Relaxed structures: amorphous Ge20Te60Se20

A learned potential made each cell by melting and quenching, and DFT then relaxed it at 0 K.

A cell of the glass, with its volume free (20 Ge, 20 Se and 60 Te atoms), relaxed in r2SCAN+rVV10:
100
Lattice="15.09 0 0 0 15.09 0 0 0 15.09" pbc="T T T"
Te 8.883 3.725 0.021
Te 7.451 7.675 0.352
Ge 1.011 10.326 0.533
Te 10.405 10.2 0.83
Te 3.871 12.846 0.901
Se 12.843 7.356 0.982
Te 10.838 14.57 1.006
Te 3.426 4.818 1.239
Te 3.495 10.158 1.306
Te 8.15 11.783 1.303
Se 14.516 4.119 1.739
Te 7.04 0.232 1.764
Te 4.395 1.072 1.818
Te 10.95 6.117 2.291
Te 0.561 0.842 2.35
Te 14.384 10.929 2.394
Ge 1.252 5.299 2.692
Ge 7.109 6.642 2.724
Ge 13.973 8.424 2.771
Te 8.206 4.315 3.08
Se 1.103 7.631 3.2
Te 4.53 6.762 3.274
Ge 12.726 4.498 3.36
Te 1.606 13.676 3.55
Te 11.374 13.758 3.574
Te 9.466 11.666 3.763
Te 11.814 2.148 3.901
Ge 3.916 14.813 4.049
Te 5.415 12.674 4.362
Ge 14.283 1.48 4.502
Se 2.229 4.102 4.523
Te 7.922 8.416 4.531
Se 12.354 8.517 4.491
Te 5.938 3.018 4.869
Se 13.758 5.386 5.315
Te 5.333 8.783 5.469
Ge 0.164 3.546 5.568
Te 8.249 1.627 5.794
Se 0.577 10.679 5.838
Te 14.316 14.463 6.066
Te 4.182 1.187 6.191
Ge 13.47 9.765 6.191
Se 11.839 11.447 6.503
Te 7.941 11.185 6.803
Te 6.431 13.574 6.833
Te 4.45 6.537 6.905
Te 7.907 5.652 7.203
Te 10.265 14.761 7.191
Te 10.394 6.785 7.514
Te 12.726 0.839 7.785
Se 13.523 8.034 7.827
Ge 8.378 3.188 7.937
Te 0.605 3.9 8.111
Ge 1.18 10.744 8.155
Te 1.895 14.684 8.237
Se 3.505 10.334 8.252
Te 3.318 3.487 8.67
Se 10.505 3.101 9.026
Te 11.786 11.629 9.124
Se 6.617 2.36 9.289
Ge 0.006 8.958 9.314
Te 5.548 7.095 9.379
Te 7.503 10.098 9.404
Te 8.438 14.36 9.412
Te 0.419 12.77 9.587
Ge 10.725 5.42 9.691
Ge 3.503 8.612 9.934
Ge 9.351 11.91 9.942
Se 1.526 7.274 9.965
Te 5.52 13.121 10.102
Te 3.854 0.18 10.158
Te 13.273 5.686 10.302
Te 14.295 1.895 10.669
Se 14.02 9.908 11.196
Te 3.009 4.177 11.282
Ge 6.725 3.674 11.545
Se 13.119 14.823 11.457
Te 9.154 5.995 11.612
Te 10.838 12.24 12.176
Te 9.366 3.027 12.322
Te 6.73 9.123 12.311
Te 3.741 9.558 12.357
Ge 0.944 9.771 12.534
Ge 14.209 3.116 13.013
Te 13.382 5.593 13.01
Se 8.996 0.39 13.242
Te 10.48 9.658 13.197
Te 7.396 11.675 13.287
Se 5.547 2.194 13.375
Te 5.101 13.122 13.417
Te 1.442 0.066 13.747
Ge 13.859 14.986 13.701
Se 0.713 11.877 13.823
Te 1.634 2.814 13.914
Te 3.533 6.507 14.102
Te 6.251 5.399 14.393
Se 0.383 8.344 14.465
Ge 7.46 1.519 14.606
Se 12.891 1.892 14.557
Te 12.805 12.965 14.954

A cell of the glass, with its volume free (20 Ge, 20 Se and 60 Te atoms), relaxed in r2SCAN+rVV10:
100
Lattice="15.0946 0 0 0 15.0946 0 0 0 15.0946" pbc="T T T"
Te 4.769 9.377 0.158
Ge 1.051 4.235 0.323
Te 2.2 1.878 0.557
Ge 12.481 3.05 0.632
Te 2.056 12.917 0.646
Te 13.237 0.477 0.736
Se 12.014 7.5 0.804
Te 0.897 8.588 0.943
Ge 6.394 11.252 1.02
Te 6.195 7.214 1.117
Te 13.641 9.782 1.77
Ge 9.463 9.653 1.896
Te 5.246 13.393 1.923
Te 7.444 0.409 2.039
Se 10.697 11.772 2.008
Te 8.661 3.106 2.411
Se 0.512 5.177 2.432
Te 3.699 2.793 2.684
Se 12.483 3.929 2.833
Se 7.452 10.374 2.94
Te 14.827 12.259 2.874
Te 11.773 15.019 3.028
Te 10.101 7.418 3.12
Te 2.027 8.095 3.427
Ge 10.899 2.313 3.569
Ge 1.498 3.543 3.835
Te 5.674 6.733 3.76
Te 3.619 10.292 3.89
Se 14.976 1.845 4.124
Se 2.582 14.076 4.363
Ge 1.656 11.858 4.562
Te 8.007 7.602 5.084
Te 12.227 11.567 5.063
Te 8.259 13.97 5.325
Ge 1.043 0.358 5.552
Te 13.695 9.297 5.616
Te 6.799 1.266 5.712
Se 1.751 4.993 5.689
Te 9.231 4.677 5.838
Te 10.767 2.284 6.114
Te 9.752 10.944 6.264
Te 5.309 12.831 6.484
Te 11.152 6.48 6.739
Se 14.379 14.395 6.727
Te 0.919 11.173 7.011
Se 2.522 1.464 7.082
Te 6.569 10.496 7.21
Ge 1.247 3.467 7.44
Te 3.159 8.993 7.51
Se 14.006 3.073 7.694
Te 9.6 13.313 7.707
Te 4.833 6.744 7.879
Te 2.955 12.873 7.988
Ge 6.956 1.505 8.283
Te 12.843 8.902 8.32
Te 14.839 6.981 8.539
Ge 14.291 0.857 8.556
Se 6.372 3.778 8.586
Se 9.215 1.331 9.101
Te 10.994 5.077 9.219
Se 8.375 7.655 9.181
Te 2.329 4.843 9.345
Ge 1.617 8.499 9.597
Te 5.32 0.011 9.731
Te 7.104 11.321 9.807
Te 1.417 0.921 9.974
Ge 6.186 7.384 10.008
Te 12.436 14.964 10.074
Te 13.871 12.601 10.49
Ge 6.604 3.566 10.938
Te 11.914 7.043 10.884
Se 2.994 7.284 11.208
Ge 9.562 8.222 11.171
Te 5.376 9.602 11.168
Te 9.759 10.861 11.165
Ge 8.758 2.189 11.314
Te 0.355 4.26 11.281
Te 2.787 12.87 11.364
Te 0.946 10.206 11.542
Te 4.697 1.917 11.716
Se 6.123 5.731 11.82
Te 11.052 3.134 11.976
Ge 0.409 13.542 12.335
Te 0.286 1.004 12.541
Ge 1.214 6.385 12.514
Te 8.051 15.008 12.63
Te 14.521 8.239 12.959
Te 8.576 7.365 13.437
Te 11.607 10.625 13.458
Te 4.146 12.814 13.775
Se 7.826 11.592 14.199
Se 0.081 12.159 14.239
Te 10.446 14.855 14.151
Se 14.017 4.233 14.282
Se 2.545 5.805 14.397
Te 6.123 1.141 14.729
Te 6.505 3.778 14.66
Te 10.04 3.4 14.782
Ge 10.305 8.729 14.82
Ge 10.005 12.335 14.88

A cell of the glass, with its volume free (20 Ge, 20 Se and 60 Te atoms), relaxed in r2SCAN+rVV10:
100
Lattice="15.1486 0 0 0 15.1486 0 0 0 15.1486" pbc="T T T"
Te 15.043 1.866 0.041
Se 8.039 7.876 0.468
Se 3.683 4.97 0.567
Se 8.694 11.528 0.591
Te 3.855 7.507 0.711
Te 4.464 11.264 0.695
Te 12.424 5.197 0.872
Te 3.72 0.667 1.075
Ge 6.319 1.243 1.1
Ge 9.624 9.389 1.318
Ge 8.164 14.609 1.313
Te 0.659 8.187 1.46
Te 13.499 9.748 1.752
Te 7.68 5.643 2.076
Ge 6.822 11.574 2.06
Te 11.914 0.145 2.345
Te 0.868 12.889 2.259
Te 9.429 1.297 2.901
Te 0.821 5.806 2.97
Te 6.491 2.951 3.122
Te 11.355 12.675 3.087
Se 6.711 13.635 3.136
Te 3.134 11.585 3.173
Te 12.516 4.058 3.399
Se 10.341 9.429 3.518
Te 6.337 9.504 3.545
Te 3.813 2.154 3.981
Te 1.31 0.179 4.163
Te 9.083 5.697 4.499
Te 12.624 6.218 5.154
Te 8.232 10.191 5.39
Te 0.274 6.551 5.545
Te 14.895 9.874 5.606
Te 11.644 12.727 5.826
Te 8.743 14.813 5.788
Te 3.668 4.093 6.098
Te 7.214 6.768 6.202
Te 14.325 12.645 6.333
Te 12.348 2.018 6.428
Te 5.696 0.279 6.458
Te 0.278 3.344 6.496
Ge 1.033 0.922 6.587
Se 2.536 12.119 6.829
Te 9.524 2.078 6.87
Te 12.504 9.149 6.876
Te 5.937 10.554 7.192
Te 6.171 4.432 7.26
Ge 1.449 10.193 7.785
Te 3.338 1.076 7.922
Te 8.68 13.319 8.221
Te 14.47 15.068 8.326
Se 3.033 8.511 8.434
Te 10.657 5.251 8.505
Se 9.655 9.545 8.488
Ge 2.905 13.704 8.651
Ge 12.316 3.2 8.789
Ge 6.468 14.525 8.818
Se 14.705 6.681 8.941
Ge 13.817 8.861 9.145
Ge 7.348 9.759 9.158
Te 14.795 3.562 9.488
Se 0.058 10.722 9.627
Te 3.244 4.896 9.658
Ge 1.758 7.023 9.835
Se 6.532 7.671 9.815
Se 4.814 13.194 10.017
Se 0.968 13.844 10.007
Te 11.809 12.761 10.238
Se 11.455 1.522 10.271
Ge 10.85 10.351 10.407
Te 7.285 1.189 10.512
Te 8.919 4.568 10.52
Se 12.319 8.564 10.936
Te 7.481 11.461 11.261
Se 13.395 4.564 11.627
Te 2.962 1.242 11.914
Ge 7.069 7.767 12.147
Ge 12.569 2.454 12.187
Te 2.492 3.897 12.207
Se 4.097 9.865 12.292
Ge 5.537 1.025 12.422
Te 1.176 7.347 12.378
Se 9.546 10.403 12.413
Te 13.396 12.149 12.395
Se 5.24 6.122 12.521
Te 14.591 0.883 12.653
Te 9.156 6.237 12.706
Ge 3.583 7.803 13.232
Ge 6.35 9.964 13.318
Te 1.86 13.211 13.354
Te 10.297 14.915 13.395
Se 6.015 14.031 13.483
Te 6.774 2.745 14.041
Te 10.951 2.309 14.223
Te 12.253 13.451 14.697
Ge 3.992 13.715 14.713
Ge 5.941 5.267 14.842
Te 11.699 9.046 14.922
Te 0.415 11.339 15.023
Te 14.954 4.603 15.058

A cell of the glass, with its volume free (20 Ge, 20 Se and 60 Te atoms), relaxed in r2SCAN+rVV10:
100
Lattice="15.1349 0 0 0 15.1349 0 0 0 15.1349" pbc="T T T"
Se 1.057 4.939 0.006
Se 8.595 14.31 0.176
Te 3.21 11.778 0.295
Te 12.094 8.077 0.416
Se 14.222 11.848 0.399
Te 4.424 1.104 0.62
Ge 1.822 0.917 0.674
Se 13.49 2.269 0.784
Te 7.707 3.473 0.86
Te 4.666 6.273 1.226
Te 1.099 8.539 1.184
Ge 11.997 11.983 1.243
Ge 0.571 2.96 1.277
Te 8.526 7.418 1.724
Te 5.674 12.371 1.81
Te 10.154 3.705 2.139
Te 11.777 14.424 2.106
Te 8.767 10.184 2.171
Te 13.021 6.345 2.404
Te 1.342 14.155 2.411
Te 2.909 10.066 2.527
Te 8.274 13.452 2.723
Te 11.432 10.153 3.02
Te 6.089 7.59 3.233
Ge 14.037 14.192 3.413
Se 0.755 3.097 3.605
Te 14.829 8.058 3.564
Te 3.832 1.656 3.856
Te 6.644 4.472 4.008
Te 2.402 5.704 4.147
Te 14.447 11.613 4.063
Te 6.644 1.61 4.293
Te 10.032 2.267 4.474
Ge 4.285 3.945 4.993
Te 3.515 8.055 5.182
Te 7.154 11.77 5.193
Se 10.559 13.234 5.181
Te 13.679 4.816 5.269
Te 10.095 6.536 5.33
Te 13.733 0.539 5.539
Te 3.451 11.945 6.104
Te 1.681 14.048 6.085
Ge 9.805 4.092 6.393
Ge 0.876 5.353 6.351
Te 12.945 7.243 6.548
Ge 12.389 13.706 6.589
Te 13.794 11.481 6.726
Ge 9.253 11.962 6.744
Te 5.62 13.479 6.906
Te 6.734 7.78 6.974
Se 10.524 9.977 7.155
Se 8.313 0.399 7.35
Ge 9.28 7.938 7.43
Te 1.6 3.198 7.607
Te 4.288 3.77 7.608
Se 7.763 4.115 7.62
Te 0.519 7.606 7.553
Te 11.756 3.111 7.875
Te 0.524 13.669 8.547
Ge 9.359 13.735 8.551
Se 11.691 14.234 8.772
Ge 8.2 2.182 8.95
Se 10.368 6.792 9.236
Te 3.438 7.959 9.284
Ge 5.975 8.622 9.319
Se 6.713 10.926 9.41
Te 4.363 14.221 9.662
Te 2.002 0.424 10.006
Te 10.388 2.737 10.244
Te 15.012 10.389 10.462
Te 6.21 2.028 10.59
Te 3.933 11.706 11.047
Se 6.921 7.448 11.132
Ge 9.282 7.81 11.074
Te 8.594 13.808 11.051
Se 10.057 10.066 11.198
Ge 8.034 11.309 11.384
Se 0.678 6.258 11.545
Te 13.207 13.116 11.677
Ge 2.893 7.153 11.779
Te 1.433 12.166 11.984
Se 14.158 3.041 12.11
Se 2.953 3.258 12.06
Te 7.644 3.92 12.07
Te 13.899 9.035 12.623
Ge 0.942 4.248 12.829
Te 4.367 5.259 12.86
Te 11.948 15.054 13.157
Te 9.468 6.38 13.277
Te 3.182 9.276 13.423
Te 4.775 14.651 13.439
Se 7.059 11.061 13.538
Ge 13.01 11.301 13.541
Se 0.995 0.216 13.697
Ge 14.023 1.333 13.799
Te 8.46 1.904 13.825
Te 12.066 5.822 13.799
Se 10.783 11.368 14.43
Te 5.475 8.085 14.482
Ge 6.592 13.2 14.651

A cell of the glass, with its volume free (20 Ge, 20 Se and 60 Te atoms), relaxed in r2SCAN+rVV10:
100
Lattice="15.062 0 0 0 15.062 0 0 0 15.062" pbc="T T T"
Te 2.042 14.458 0.068
Te 7.384 6.496 0.221
Se 9.086 9.844 0.249
Se 1.198 8.562 0.48
Te 7.829 0.676 0.562
Ge 12.554 5.269 0.675
Ge 5.379 8.095 0.701
Te 5.854 3.895 1.256
Te 8.775 3.107 1.485
Se 3.106 11.409 1.463
Ge 5.45 11.699 1.514
Te 13.459 13.684 1.593
Se 14.666 5.407 1.772
Ge 12.813 11.2 1.928
Te 10.68 6.446 1.998
Se 6.561 9.683 2.074
Te 9.15 13.673 2.131
Te 4.777 1.352 2.181
Te 3.486 7.232 2.348
Te 2.207 2.289 2.896
Te 11.461 2.459 3.139
Te 10.597 11.104 3.417
Te 14.444 9.948 3.525
Te 5.359 5.544 3.56
Te 6.066 13.016 3.687
Te 0.613 13.929 3.836
Ge 11.008 4.876 4.045
Ge 14.391 4.756 4.058
Te 14.095 2.182 4.276
Te 8.197 1.483 4.895
Te 1.631 5.56 5.01
Ge 14.253 12.062 5.041
Te 3.957 11.934 5.141
Te 5.616 2.343 5.19
Se 12.734 5.91 5.319
Te 8.918 7.814 5.261
Te 11.746 12.897 5.258
Te 4.97 9.363 5.435
Te 8.883 5.081 5.56
Te 2.08 2.204 5.681
Te 8.213 14.042 6.057
Te 2.305 14.558 6.183
Te 0.713 7.639 6.55
Te 4.768 6.388 6.723
Te 12.374 9.222 7.192
Te 0.477 11.52 7.298
Te 13.652 15.054 7.354
Te 6.051 3.989 7.552
Ge 9.859 8.649 7.568
Ge 5.905 9.95 7.79
Te 8.423 10.876 7.758
Te 11.288 1.323 7.864
Te 14.693 3.733 8.158
Te 12.153 4.749 8.639
Te 9.279 14.683 8.554
Ge 0.429 6.153 8.707
Ge 13.718 10.631 8.975
Te 3.853 2.863 9.076
Te 5.402 0.537 9.226
Te 9.268 6.669 9.151
Te 5.729 7.668 9.172
Te 4.54 11.556 9.242
Ge 14.055 14.253 9.841
Te 3.101 8.653 9.914
Se 2.43 6.093 9.988
Se 13.741 7.093 10.086
Se 7.929 3.644 10.154
Se 12.623 12.348 10.23
Te 1.473 13.653 10.237
Ge 8.91 11.449 10.489
Te 6.746 13.134 10.672
Se 11.278 3.925 10.919
Te 15.007 9.207 10.869
Ge 6.994 1.711 11.025
Te 2.357 1.037 11.306
Se 13.214 0.693 11.494
Te 7.192 9.558 11.468
Ge 8.995 7.716 11.555
Se 11.088 8.958 11.828
Se 8.433 15.055 11.78
Se 0.024 4.11 11.954
Te 3.755 3.986 12.32
Ge 0.101 1.749 12.423
Ge 12.826 4.444 12.626
Te 7.824 5.53 12.609
Se 2.03 11.42 12.723
Te 5.692 2.175 13.261
Se 10.359 12.595 13.333
Se 12.638 6.56 13.724
Se 4.57 8.862 13.702
Ge 10.885 10.299 13.822
Te 1.108 6.651 13.866
Te 6.256 12.728 14.314
Ge 2.743 10.116 14.521
Te 0.191 12.501 14.466
Te 12.037 2.953 14.628
Te 3.15 4.967 14.925
Te 0.291 1.513 15.039
Se 12.946 9.897 14.953
Ge 8.711 12.213 15.037

A cell of the glass, with its volume free (20 Ge, 20 Se and 60 Te atoms), relaxed in r2SCAN+rVV10:
100
Lattice="15.0974 0 0 0 15.0974 0 0 0 15.0974" pbc="T T T"
Te 14.476 2.809 0.028
Te 5.42 7.479 0.428
Ge 4.795 10.001 0.471
Se 2.32 13.963 1.062
Ge 2.162 11.59 1.15
Te 0.776 8.043 1.318
Te 14.812 10.682 1.396
Te 13.777 13.877 1.409
Se 3.7 2.285 1.556
Te 11.514 9.194 1.623
Ge 9.635 7.119 1.829
Te 7.36 8.644 2.048
Ge 5.568 0.98 2.173
Te 10.653 11.85 2.219
Te 7.333 4.704 2.373
Te 9.806 0.204 2.579
Se 3.766 10.562 2.574
Te 12.32 1.377 2.928
Se 2.282 5.196 3.228
Te 13.373 5.142 3.341
Ge 2.609 14.328 3.422
Ge 6.822 2.491 3.647
Se 4.998 14.289 3.623
Ge 3.064 3.009 3.725
Te 11.084 3.813 3.836
Te 14.2 12.727 4.255
Te 1.283 1.26 4.445
Se 9.688 7.163 4.39
Ge 7.556 6.11 4.616
Te 5.547 7.883 4.649
Te 0.61 8.309 4.665
Te 8.609 1.071 4.911
Te 7.927 12.043 4.875
Te 1.79 12.423 5.034
Te 11.658 10.638 5.226
Ge 1.257 5.852 5.293
Te 5.046 3.099 5.453
Se 14.42 4.514 5.665
Te 5.366 11.511 5.925
Te 12.726 14.515 5.861
Te 9.123 9.901 6.153
Se 7.691 4.739 6.586
Ge 4.229 7.492 6.925
Te 12.502 7.931 6.891
Te 4.733 13.985 7.049
Te 0.309 9.206 7.258
Te 2.601 5.503 7.478
Te 9.918 5.429 7.716
Te 3.077 9.779 7.671
Te 12.24 12.471 7.713
Te 11.137 1.773 8.041
Te 8.59 13.851 8.27
Se 6.125 7.518 8.356
Te 15.057 1.958 8.471
Te 10.853 9.4 8.809
Te 13.437 6.15 8.944
Te 1.414 13.154 9.108
Ge 6.168 13.373 9.121
Se 6.178 10.967 9.205
Te 4.014 1.483 9.367
Ge 9.153 0.907 9.531
Te 9.234 7.254 9.625
Se 7.544 2.674 9.71
Ge 12.966 1.12 9.784
Ge 1.611 0.545 9.875
Te 12.696 13.719 10.344
Te 13.876 10.432 10.416
Ge 5.103 7.532 10.478
Te 2.808 8.712 10.621
Se 4.798 5.209 10.931
Te 12.887 7.816 11.033
Te 9.131 4.112 11.076
Te 5.222 14.801 11.104
Se 0.816 4.634 11.244
Ge 7.135 10.592 11.342
Te 9.699 10.99 11.274
Se 12.823 2.691 11.611
Te 2.308 12.399 11.558
Te 9.556 0.08 11.968
Se 6.695 8.358 12.075
Ge 2.832 5.439 12.259
Te 1.241 0.454 12.469
Te 0.009 11.186 12.731
Se 6.078 12.176 12.784
Ge 8.968 2.365 13.037
Ge 0.952 3.01 13.009
Se 2.761 7.647 13.078
Te 10.153 6.907 13.702
Ge 12.529 1.694 13.768
Te 10.637 9.695 13.906
Te 12.792 14.1 13.929
Te 6.574 2.612 13.978
Se 2.917 3.93 14.052
Te 14.736 7.139 14.071
Se 3.015 10.752 14.175
Te 12.499 5.606 14.643
Te 10.172 12.711 14.712
Se 10.557 2.625 14.8
Te 6.463 0.059 15.032
Te 7.009 11.318 15.032
